Relaxed structures: P63/mmc BN(0001) on P-3m1 Mg3Sb2(0001)

13 cells of BN(0001) on 4 of Mg3Sb2(0001), with [2-750] along [11-20]; the film is strained by +1.1% and +1.1% in the plane and +0.6% along its normal. The learned potential PET-MAD placed the film on the substrate, for up to three pairs of terminations. DFT then relaxed up to 6 Å on each side of the interface, with the rest of the substrate held and the rest of the film rigid, and the same atoms of each slab alone.

The interface (78 B, 48 Mg, 78 N and 32 Sb atoms), relaxed in r2SCAN+rVV10:
236
Lattice="9.1181 0 0 -4.5591 7.8965 0 0 0 60.48" pbc="T T F"
Mg 2.277 1.322 7.109
Mg 6.837 1.322 7.109
Mg -0.002 5.27 7.109
Mg 4.557 5.27 7.109
Sb -0.002 2.638 7.821
Sb 4.557 2.638 7.821
Sb -2.281 6.586 7.821
Sb 2.278 6.586 7.821
Mg 0.008 0.003 9.557
Mg 4.567 0.003 9.557
Mg -2.272 3.952 9.557
Mg 2.287 3.952 9.557
Sb 2.28 1.315 11.146
Sb 6.839 1.315 11.146
Sb 0.001 5.263 11.146
Sb 4.56 5.263 11.146
Mg 0 2.632 12.152
Mg 4.559 2.632 12.152
Mg -2.28 6.58 12.152
Mg 2.279 6.58 12.152
Mg 2.28 1.316 14.069
Mg 6.839 1.316 14.069
Mg 0 5.264 14.069
Mg 4.559 5.264 14.069
Sb 0 2.632 15.075
Sb 4.559 2.632 15.075
Sb -2.28 6.58 15.075
Sb 2.279 6.58 15.075
Mg 0 0 16.712
Mg 4.559 0 16.712
Mg -2.279 3.948 16.712
Mg 2.28 3.948 16.712
Sb 2.28 1.316 18.349
Sb 6.839 1.316 18.349
Sb 0 5.264 18.349
Sb 4.559 5.264 18.349
Mg 0 2.632 19.355
Mg 4.559 2.632 19.355
Mg -2.28 6.58 19.355
Mg 2.279 6.58 19.355
Mg 2.28 1.316 21.272
Mg 6.839 1.316 21.272
Mg 0 5.264 21.272
Mg 4.559 5.264 21.272
Sb 0 2.632 22.278
Sb 4.559 2.632 22.278
Sb -2.28 6.58 22.278
Sb 2.279 6.58 22.278
Mg 0 0 23.915
Mg 4.559 0 23.915
Mg -2.279 3.948 23.915
Mg 2.28 3.948 23.915
Sb 2.28 1.316 25.553
Sb 6.839 1.316 25.553
Sb 0 5.264 25.553
Sb 4.559 5.264 25.553
Mg 0 2.632 26.558
Mg 4.559 2.632 26.558
Mg -2.28 6.58 26.558
Mg 2.279 6.58 26.558
Mg 2.28 1.316 28.476
Mg 6.839 1.316 28.476
Mg 0 5.264 28.476
Mg 4.559 5.264 28.476
Sb 0 2.64 29.442
Sb 4.556 2.671 29.418
Sb -2.273 6.599 29.515
Sb 2.269 6.597 29.512
Mg -0.007 0.114 31.014
Mg 4.554 0.245 30.953
Mg 6.842 3.427 31.347
Mg 2.27 3.416 31.363
Mg -2.174 6.213 32.689
Mg 2.169 6.193 32.704
Sb 6.743 0.995 32.929
Sb 4.562 4.893 32.865
Sb 2.394 1.013 32.974
Sb -0.006 4.598 33.019
Mg -0.007 2.015 33.903
Mg 4.593 2.426 33.962
N -0.11 1.605 36.562
N 4.795 2.808 36.555
B 4.443 4.246 36.635
N 4.096 0.384 36.717
B 7.946 0.58 36.652
N 6.552 0.992 36.726
B 1.302 1.189 36.671
B 3.735 1.791 36.694
N 2.342 2.208 36.734
B 6.212 2.404 36.662
B -0.463 3.033 36.691
N -1.867 3.422 36.691
B 1.991 3.629 36.731
N 3.043 4.638 36.704
B -2.219 4.844 36.696
N 5.498 5.245 36.699
B 0.236 5.449 36.712
N -1.167 5.852 36.72
B 2.691 6.055 36.693
N 1.29 6.46 36.711
B 5.146 6.661 36.682
N 3.744 7.069 36.676
B -1.517 7.265 36.71
N -2.919 7.673 36.705
B 0.941 7.872 36.712
N 0.59 4.03 36.762
N 5.492 0.038 39.978
B 4.089 0.442 39.978
N 7.947 0.645 39.973
B 6.544 1.05 39.975
N 1.284 1.253 39.974
B -0.119 1.658 39.979
N 3.739 1.86 39.974
B 2.336 2.266 39.977
N 6.193 2.468 39.973
B 4.791 2.873 39.979
N -0.47 3.075 39.976
B -1.872 3.48 39.977
N 1.985 3.683 39.98
B 0.583 4.088 39.979
N 4.44 4.29 39.978
B 3.037 4.695 39.979
N -2.223 4.897 39.979
B 5.492 5.302 39.977
N 0.232 5.505 39.982
B -1.171 5.91 39.98
N 2.687 6.112 39.978
B 1.284 6.517 39.98
N 5.141 6.719 39.976
B 3.739 7.124 39.976
N -1.522 7.327 39.979
B -2.924 7.732 39.977
B 5.489 0.05 43.261
N 4.087 0.455 43.261
B 7.944 0.657 43.261
N 6.542 1.062 43.261
B 1.281 1.265 43.261
N -0.122 1.67 43.261
B 3.736 1.872 43.261
N 2.333 2.277 43.261
B 6.191 2.479 43.261
N 4.788 2.884 43.261
B -0.472 3.087 43.261
N -1.875 3.492 43.261
B 1.982 3.694 43.261
N 0.58 4.099 43.261
B 4.437 4.302 43.261
N 3.035 4.707 43.261
B -2.226 4.909 43.261
N 5.489 5.314 43.261
B 0.229 5.517 43.261
N -1.174 5.922 43.261
B 2.684 6.124 43.261
N 1.281 6.529 43.261
B 5.139 6.731 43.261
N 3.736 7.136 43.261
B -1.525 7.339 43.261
N -2.927 7.744 43.261
N 5.489 0.05 46.514
B 4.087 0.455 46.514
N 7.944 0.657 46.514
B 6.542 1.062 46.514
N 1.281 1.265 46.514
B -0.122 1.67 46.514
N 3.736 1.872 46.514
B 2.333 2.277 46.514
N 6.191 2.479 46.514
B 4.788 2.884 46.514
N -0.472 3.087 46.514
B -1.875 3.492 46.514
N 1.982 3.694 46.514
B 0.58 4.099 46.514
N 4.437 4.302 46.514
B 3.035 4.707 46.514
N -2.226 4.909 46.514
B 5.489 5.314 46.514
N 0.229 5.517 46.514
B -1.174 5.922 46.514
N 2.684 6.124 46.514
B 1.281 6.529 46.514
N 5.139 6.731 46.514
B 3.736 7.136 46.514
N -1.525 7.339 46.514
B -2.927 7.744 46.514
B 5.489 0.043 49.895
N 4.086 0.447 49.895
B 7.944 0.65 49.895
N 6.541 1.055 49.895
B 1.281 1.258 49.895
N -0.122 1.662 49.895
B 3.736 1.865 49.895
N 2.333 2.27 49.895
B 6.191 2.473 49.895
N 4.788 2.877 49.895
B -0.473 3.08 49.895
N -1.876 3.485 49.895
B 1.982 3.687 49.895
N 0.579 4.092 49.895
B 4.437 4.295 49.895
N 3.034 4.699 49.895
B -2.226 4.902 49.895
N 5.489 5.307 49.895
B 0.229 5.51 49.895
N -1.174 5.914 49.895
B 2.684 6.117 49.895
N 1.281 6.522 49.895
B 5.138 6.724 49.895
N 3.736 7.129 49.895
B -1.525 7.332 49.895
N -2.928 7.737 49.895
N 5.5 0.05 53.247
B 4.098 0.455 53.247
N 7.955 0.658 53.247
B 6.553 1.063 53.247
N 1.292 1.265 53.247
B -0.111 1.67 53.247
N 3.747 1.873 53.247
B 2.344 2.278 53.247
N 6.202 2.48 53.247
B 4.799 2.885 53.247
N -0.461 3.087 53.247
B -1.864 3.493 53.247
N 1.993 3.695 53.247
B 0.591 4.1 53.247
N 4.448 4.302 53.247
B 3.046 4.707 53.247
N -2.215 4.91 53.247
B 5.5 5.315 53.247
N 0.24 5.517 53.247
B -1.163 5.922 53.247
N 2.695 6.125 53.247
B 1.292 6.53 53.247
N 5.15 6.732 53.247
B 3.747 7.137 53.247
N -1.514 7.34 53.247
B -2.916 7.745 53.247

The strained slab of P63/mmc BN(0001) alone (78 B and 78 N atoms), relaxed in r2SCAN+rVV10:
156
Lattice="9.1181 0 0 -4.5591 7.8965 0 0 0 30.24" pbc="T T F"
B 5.493 0.084 6.761
N 4.089 0.489 6.76
B 7.947 0.692 6.761
N 6.544 1.096 6.76
B 1.284 1.299 6.761
N -0.119 1.704 6.76
B 3.739 1.906 6.761
N 2.336 2.312 6.76
B 6.194 2.514 6.761
N 4.791 2.919 6.76
B -0.47 3.121 6.761
N -1.873 3.526 6.76
B 1.985 3.729 6.761
N 0.582 4.134 6.76
B 4.441 4.336 6.761
N 3.037 4.741 6.76
B -2.223 4.943 6.761
N 5.492 5.349 6.76
B 0.232 5.551 6.761
N -1.171 5.956 6.76
B 2.687 6.158 6.761
N 1.284 6.563 6.76
B 5.142 6.766 6.761
N 3.739 7.171 6.76
B -1.521 7.373 6.761
N -2.925 7.778 6.76
N 5.487 0.084 10.109
B 4.084 0.489 10.11
N 7.941 0.691 10.109
B 6.539 1.097 10.109
N 1.278 1.299 10.11
B -0.124 1.704 10.11
N 3.733 1.906 10.11
B 2.33 2.311 10.109
N 6.188 2.514 10.109
B 4.785 2.919 10.109
N -0.475 3.121 10.11
B -1.878 3.526 10.11
N 1.979 3.729 10.109
B 0.577 4.134 10.109
N 4.434 4.336 10.11
B 3.031 4.741 10.11
N -2.229 4.944 10.11
B 5.486 5.348 10.109
N 0.226 5.551 10.109
B -1.177 5.956 10.11
N 2.681 6.158 10.11
B 1.278 6.563 10.109
N 5.136 6.766 10.11
B 3.733 7.171 10.109
N -1.527 7.373 10.11
B -2.93 7.778 10.109
B 5.481 0.088 13.494
N 4.078 0.493 13.494
B 7.936 0.695 13.494
N 6.533 1.1 13.494
B 1.273 1.303 13.494
N -0.13 1.708 13.494
B 3.728 1.91 13.494
N 2.325 2.315 13.494
B 6.183 2.518 13.494
N 4.78 2.922 13.494
B -0.481 3.125 13.494
N -1.883 3.53 13.494
B 1.974 3.732 13.494
N 0.571 4.137 13.494
B 4.429 4.34 13.494
N 3.026 4.745 13.494
B -2.234 4.947 13.494
N 5.481 5.352 13.494
B 0.221 5.555 13.494
N -1.182 5.96 13.494
B 2.676 6.162 13.494
N 1.273 6.567 13.494
B 5.13 6.77 13.494
N 3.728 7.175 13.494
B -1.533 7.377 13.494
N -2.936 7.782 13.494
N 5.481 0.088 16.747
B 4.078 0.493 16.747
N 7.936 0.695 16.747
B 6.533 1.1 16.747
N 1.273 1.303 16.747
B -0.13 1.708 16.747
N 3.728 1.91 16.747
B 2.325 2.315 16.747
N 6.183 2.518 16.747
B 4.78 2.922 16.747
N -0.481 3.125 16.747
B -1.883 3.53 16.747
N 1.974 3.732 16.747
B 0.571 4.137 16.747
N 4.429 4.34 16.747
B 3.026 4.745 16.747
N -2.234 4.947 16.747
B 5.481 5.352 16.747
N 0.221 5.555 16.747
B -1.182 5.96 16.747
N 2.676 6.162 16.747
B 1.273 6.567 16.747
N 5.13 6.77 16.747
B 3.728 7.175 16.747
N -1.533 7.377 16.747
B -2.936 7.782 16.747
B 5.481 0.081 20.127
N 4.078 0.485 20.127
B 7.936 0.688 20.127
N 6.533 1.093 20.127
B 1.272 1.296 20.127
N -0.13 1.7 20.127
B 3.727 1.903 20.127
N 2.324 2.308 20.127
B 6.182 2.511 20.127
N 4.779 2.915 20.127
B -0.481 3.118 20.127
N -1.884 3.523 20.127
B 1.974 3.725 20.127
N 0.571 4.13 20.127
B 4.429 4.333 20.127
N 3.026 4.737 20.127
B -2.234 4.94 20.127
N 5.481 5.345 20.127
B 0.22 5.548 20.127
N -1.182 5.952 20.127
B 2.675 6.155 20.127
N 1.272 6.56 20.127
B 5.13 6.763 20.127
N 3.727 7.167 20.127
B -1.533 7.37 20.127
N -2.936 7.775 20.127
N 5.492 0.088 23.48
B 4.089 0.493 23.48
N 7.947 0.696 23.48
B 6.544 1.101 23.48
N 1.284 1.303 23.48
B -0.119 1.708 23.48
N 3.739 1.911 23.48
B 2.336 2.316 23.48
N 6.193 2.518 23.48
B 4.791 2.923 23.48
N -0.47 3.126 23.48
B -1.872 3.531 23.48
N 1.985 3.733 23.48
B 0.582 4.138 23.48
N 4.44 4.34 23.48
B 3.037 4.746 23.48
N -2.223 4.948 23.48
B 5.492 5.353 23.48
N 0.232 5.555 23.48
B -1.171 5.96 23.48
N 2.686 6.163 23.48
B 1.284 6.568 23.48
N 5.141 6.77 23.48
B 3.739 7.175 23.48
N -1.522 7.378 23.48
B -2.925 7.783 23.48
